Relaxed structures: MoSi2N4 on InSe

In the stack, the two sheets are strained by up to about 3% to share a cell.

The stack (In14Mo13N52Se14Si26), relaxed in r2SCAN+rVV10:
119
Lattice="10.5194 0 0 5.2597 9.11 0 0 0 29.6558" pbc="T T F"
Se 6.011 0.868 6.981
Se 9.768 2.169 6.98
Se 3.006 3.47 6.981
Se 6.762 4.772 6.981
Se 10.519 6.073 6.982
Se 14.276 7.375 6.981
Se 7.514 8.676 6.979
In 0 0 8.274
In 3.756 1.301 8.274
In 7.514 2.603 8.274
In 11.271 3.904 8.274
In 4.508 5.206 8.274
In 8.264 6.508 8.274
In 12.022 7.809 8.274
In 0.001 0.001 11.052
In 3.756 1.301 11.054
In 7.514 2.603 11.056
In 11.271 3.902 11.054
In 4.51 5.205 11.055
In 8.263 6.507 11.054
In 12.022 7.81 11.055
Se 10.517 6.072 12.345
Se 14.281 7.378 12.348
Se 6.009 0.871 12.351
Se 9.769 2.167 12.353
Se 3.008 3.467 12.351
Se 6.762 4.771 12.354
Se 7.511 8.677 12.354
N 9.21 0.635 15.714
N 1.523 1.34 15.712
N 4.355 2.037 15.712
N 7.188 2.739 15.712
N 10.02 3.444 15.719
N 12.849 4.144 15.724
N 5.163 4.842 15.714
N 8 5.544 15.716
N 10.831 6.245 15.732
N 13.659 6.942 15.727
N 5.974 7.644 15.712
N 8.81 8.345 15.717
N 11.641 9.042 15.723
Si 4.762 0.403 16.201
Si 7.593 1.103 16.201
Si 10.424 1.806 16.197
Si 2.737 2.508 16.199
Si 5.568 3.206 16.198
Si 8.401 3.908 16.201
Si 11.233 4.61 16.208
Si 3.546 5.309 16.206
Si 6.379 6.009 16.198
Si 9.212 6.711 16.205
Si 12.044 7.41 16.211
Si 14.875 8.111 16.201
Si 7.189 8.814 16.196
N 4.761 0.404 17.937
N 7.593 1.105 17.937
N 10.424 1.805 17.935
N 2.737 2.506 17.936
N 5.569 3.206 17.935
N 8.401 3.908 17.937
N 11.234 4.608 17.942
N 3.548 5.308 17.94
N 6.379 6.009 17.935
N 9.21 6.711 17.94
N 12.044 7.411 17.944
N 14.876 8.112 17.938
N 7.188 8.813 17.934
Mo 0.31 0.17 19.176
Mo 3.142 0.871 19.177
Mo 5.974 1.572 19.177
Mo 8.806 2.272 19.177
Mo 11.638 2.973 19.178
Mo 3.951 3.673 19.178
Mo 6.783 4.375 19.177
Mo 9.615 5.075 19.179
Mo 12.448 5.776 19.181
Mo 4.761 6.477 19.178
Mo 7.592 7.178 19.177
Mo 10.425 7.879 19.18
Mo 13.258 8.579 19.179
N 4.761 0.404 20.418
N 7.593 1.104 20.418
N 10.425 1.805 20.417
N 2.737 2.506 20.417
N 5.57 3.206 20.417
N 8.401 3.907 20.418
N 11.234 4.608 20.419
N 3.548 5.309 20.419
N 6.379 6.009 20.418
N 9.21 6.711 20.419
N 12.043 7.411 20.419
N 14.876 8.112 20.418
N 7.188 8.813 20.417
Si 4.761 0.403 22.155
Si 7.593 1.103 22.155
Si 10.425 1.806 22.154
Si 2.737 2.507 22.155
Si 5.569 3.206 22.155
Si 8.401 3.907 22.155
Si 11.233 4.609 22.156
Si 3.547 5.31 22.156
Si 6.379 6.009 22.155
Si 9.211 6.711 22.156
Si 12.043 7.411 22.155
Si 14.876 8.112 22.155
Si 7.189 8.814 22.154
N 9.212 0.637 22.639
N 1.524 1.339 22.64
N 4.355 2.039 22.64
N 7.187 2.739 22.64
N 10.02 3.441 22.64
N 12.852 4.142 22.64
N 5.165 4.842 22.641
N 7.997 5.543 22.641
N 10.829 6.243 22.641
N 13.662 6.945 22.64
N 5.975 7.645 22.64
N 8.806 8.346 22.64
N 11.639 9.046 22.64
